ScAgOSe (P4/nmm)

ScAgOSe was modelled from LaAgOSe (P4/nmm; itself a constructed crystal) by replacing La by Sc.

How was it computed?
The geometry is from HSE06 (VASP, 520 eV cutoff) under symmetry constraints. Single-point runs followed with SCAN (VASP). Values from r2SCAN (VASP) and the machine-learned potential MACE-MPA-0 follow a separate relaxation.

Computing times, on virtual CPUs of a shared AMD EPYC server
Method | k-points | One run
HSE06 (VASP) | 4×4×2 | 7.8 min on 16 CPUs
r2SCAN (VASP) | 6×6×3 | 3.4 min on 1 CPU
SCAN (VASP) | 6×6×3 | 5.3 min on 1 CPU
rMS-RPBEl (VASP) | 6×6×3 | 3.5 min on 1 CPU
MACE-MPA-0 | n/a | under 1 s on 1 CPU
One run is the wall time to compute the 8-atom cell from scratch, at fixed geometry with those k-points, plus any analysis of its bands, orbitals and charges, which differs between methods. Semilocal runs correct the energies, forces and stresses of HSE06 (VASP) for a coarse k-mesh, and a single run's time leaves them out.

A machine-learned potential finds that this structure, once disturbed, distorts and gains at least 52 meV per atom. The HSE06 k-mesh is coarse, which can put its gap about 0.05 eV off.

Where are the atoms?
The crystal is tetragonal (P4/nmm). Its primitive cell in POSCAR format:
ScAgOSe
1.0
3.786 0 0
0 3.786 0
0 0 9.2912
O Se Ag Sc
2 2 2 2
Direct
0 0 0.5
0.5 0.5 0.5
0.5 0 0.7812
0 0.5 0.2188
0 0 0
0.5 0.5 0
0.5 0 0.3972
0 0.5 0.6028

Sc has 4 O at 2.12 Å.

What is known of its stability?
At 0 K, PBEsol in the program VASP finds it unstable against strain.

What does the calculation predict?
Property | Method and value
Band gap (eV) | HSE06 gives 1.92, r2SCAN gives 1.47, SCAN gives 1.43
Formation energy (eV/atom) | HSE06 gives −1.925, r2SCAN gives −1.970, MACE-MPA-0 gives −1.805
Volume per atom (Å³) | HSE06 gives 16.65, r2SCAN gives 16.69, MACE-MPA-0 gives 17.03
Harmonic-mean electron mass (m_e) | r2SCAN gives 0.276
Harmonic-mean hole mass (m_e) | r2SCAN gives 0.59
Highest TO phonon at Γ (cm⁻¹) | MACE-MPA-0 gives 478

In HSE06 the conduction edge is mainly Ag s, Se s and Se p.